Relaxed surfaces of Sc2OSe2 (C2/m)

Miller indices refer to the conventional cell with roughly a = 11.9 Å, b = 5.4 Å, c = 7.4 Å, beta = 120.3°. A slab's termination, or an adsorbate's site, needn't be the most stable one. Unless it was free, the lattice is the bulk crystal's, which may come from another functional.

A (010) slab (8 O, 16 Sc and 16 Se atoms), relaxed in r2SCAN:
40
Lattice="7.3612 0 0 1.3311 10.1846 0 0 0 23.0155" pbc="T T F"
O 3.865 1.298 7.381
Se 7.056 1.771 7.371
Se 2.567 4.71 7.38
Se 6.125 5.474 7.38
Se 1.637 8.414 7.371
O 4.828 8.886 7.381
Sc 4.636 3.172 7.608
Sc 4.056 7.013 7.608
Sc 2.16 0.234 7.66
Sc 6.532 9.951 7.66
Sc 2.168 4.841 10.008
Sc 6.524 5.344 10.008
Sc 7.095 1.968 10.058
O 7.824 3.798 10.065
O 0.868 6.386 10.065
Sc 1.598 8.216 10.058
Se 1.865 0.405 10.224
Se 4.624 3.236 10.205
Se 4.068 6.948 10.205
Se 6.827 9.779 10.224
Se 7.083 1.856 12.81
Se 2.481 4.687 12.792
Se 6.212 5.497 12.792
Se 1.609 8.329 12.81
Sc 2.178 0.252 13.007
O 3.883 1.294 12.95
Sc 4.613 3.124 12.958
Sc 4.08 7.06 12.958
O 4.809 8.891 12.95
Sc 6.514 9.933 13.007
Sc 7.071 1.92 15.407
Sc 2.186 4.859 15.355
Sc 6.506 5.326 15.355
Sc 1.621 8.264 15.407
Se 1.779 0.382 15.636
Se 4.652 3.322 15.644
O 7.843 3.794 15.635
O 0.85 6.391 15.635
Se 4.04 6.863 15.644
Se 6.913 9.803 15.636

A (20-1) slab (6 O, 12 Sc and 12 Se atoms), relaxed in r2SCAN:
30
Lattice="5.4103 0 0 2.7052 6.6948 0 0 0 29.4165" pbc="T T F"
Se 5.41 5.402 7.082
Se 5.41 1.179 7.715
Sc 2.705 5.133 7.836
Sc 2.705 1.21 7.932
O 2.705 3.184 8.39
O 2.705 5.407 9.807
Sc 5.41 0.611 10.402
Sc 2.705 3.503 10.375
Se 2.705 0.683 10.502
Se 5.41 3.431 10.75
Se 5.41 0.413 13.035
Se 2.705 3.121 13.315
Sc 2.705 0.321 13.419
Sc 5.41 3.23 13.371
O 5.41 5.108 14.019
O 2.705 0.64 15.397
Sc 2.705 2.518 16.045
Sc 5.41 5.427 15.998
Se 5.41 2.627 16.102
Se 2.705 5.335 16.381
Se 2.705 2.317 18.666
Se 5.41 5.065 18.914
Sc 5.41 2.245 19.042
Sc 2.705 5.137 19.015
O 5.41 0.341 19.61
O 5.41 2.564 21.026
Sc 5.41 4.538 21.484
Sc 5.41 0.615 21.581
Se 2.705 4.569 21.701
Se 2.705 0.346 22.334

A (11-1) slab (6 O, 12 Sc and 12 Se atoms), relaxed in r2SCAN:
30
Lattice="6.5069 0 0 -0.8468 7.1709 0 0 0 27.3206" pbc="T T F"
Se 0.737 6.512 7.446
Se 3.957 4.593 8.195
Sc 0.956 1.492 8.789
Sc 2.773 6.893 9.088
O 0.889 3.419 9.256
O 2.785 1.529 9.446
Sc -0.309 5.015 9.441
Sc 2.728 3.407 10.202
Se 5.865 0.286 10.385
Se 1.809 5.83 11.233
Se 5.023 3.938 11.766
Se 1.744 2.271 12.581
Sc 4.211 6.426 12.803
Sc 0.614 4.72 13.391
O 5.05 1.061 13.661
O -0.478 6.361 13.66
Sc 3.959 2.702 13.929
Sc 0.362 0.996 14.517
Se 2.829 5.151 14.74
Se 6.056 3.484 15.555
Se 2.763 1.592 16.088
Se 5.214 7.136 16.936
Sc 1.845 4.015 17.119
Sc 4.881 2.407 17.879
O 1.788 5.893 17.874
O 3.684 4.003 18.065
Sc 1.799 0.529 18.232
Sc 3.617 5.93 18.531
Se 0.615 2.829 19.126
Se 3.836 0.91 19.874

A (001) slab (4 O, 8 Sc and 8 Se atoms), relaxed in r2SCAN:
20
Lattice="5.4103 0 0 -2.7052 5.9179 0 0 0 25.8986" pbc="T T F"
O 2.705 3.159 7.558
Se 0 5.307 7.868
Sc 2.705 4.946 8.009
Sc 2.705 1.83 8.911
Se 0 1.738 9.097
Se 2.705 4.182 10.542
Sc 0 4.074 10.551
Se 2.705 0.587 11.54
Sc 0 0.903 11.77
O 0 2.892 12.122
O 0 0.859 13.776
Sc 0 2.847 14.129
Se 2.705 3.163 14.359
Sc 2.705 5.594 15.348
Se 0 5.486 15.357
Se 0 2.013 16.802
Sc 2.705 1.92 16.987
Sc 0 4.722 17.889
Se 2.705 4.361 18.031
O 2.705 0.591 18.341

A (010) slab (12 O, 24 Sc and 24 Se atoms), relaxed in r2SCAN with the first 20 atoms held:
60
Lattice="7.3612 0 0 1.3311 10.1846 0 0 0 28.4258" pbc="T T F"
Sc 2.18 0.25 12.86
O 3.886 1.292 12.86
Se 7.077 1.838 12.86
Sc 4.623 3.136 12.86
Se 2.5 4.686 12.86
Se 6.193 5.499 12.86
Sc 4.07 7.049 12.86
Se 1.615 8.346 12.86
O 4.807 8.892 12.86
Sc 6.512 9.934 12.86
Se 1.846 0.407 15.565
Sc 7.085 1.956 15.565
Se 4.63 3.254 15.565
O 7.822 3.8 15.565
Sc 2.166 4.842 15.565
Sc 6.526 5.343 15.565
O 0.871 6.385 15.565
Se 4.062 6.931 15.565
Sc 1.608 8.228 15.565
Se 6.846 9.778 15.565
O 3.868 1.298 7.34
O 4.824 8.887 7.34
Se 7.061 1.777 7.377
Se 2.562 4.706 7.418
Se 6.13 5.479 7.418
Se 1.631 8.408 7.377
Sc 2.158 0.231 7.612
Sc 4.642 3.179 7.588
Sc 4.05 7.006 7.588
Sc 6.535 9.954 7.612
Sc 7.094 1.976 10.091
O 7.821 3.8 10.11
Sc 2.169 4.835 10.076
Sc 6.523 5.349 10.076
O 0.871 6.385 10.11
Sc 1.599 8.209 10.091
Se 1.867 0.41 10.174
Se 4.625 3.229 10.178
Se 4.067 6.956 10.178
Se 6.825 9.775 10.174
Se 7.083 1.864 18.248
Se 1.61 8.321 18.248
Sc 2.177 0.257 18.35
O 3.886 1.293 18.316
Sc 4.614 3.117 18.335
Se 2.479 4.682 18.252
Se 6.213 5.502 18.252
Sc 4.079 7.068 18.335
O 4.806 8.892 18.316
Sc 6.515 9.928 18.35
Sc 7.065 1.914 20.838
Sc 2.189 4.861 20.814
Sc 6.504 5.323 20.814
Sc 1.627 8.271 20.838
Se 1.784 0.387 21.008
Se 4.646 3.315 21.049
Se 4.046 6.869 21.049
Se 6.908 9.798 21.008
O 7.839 3.794 21.086
O 0.853 6.39 21.086
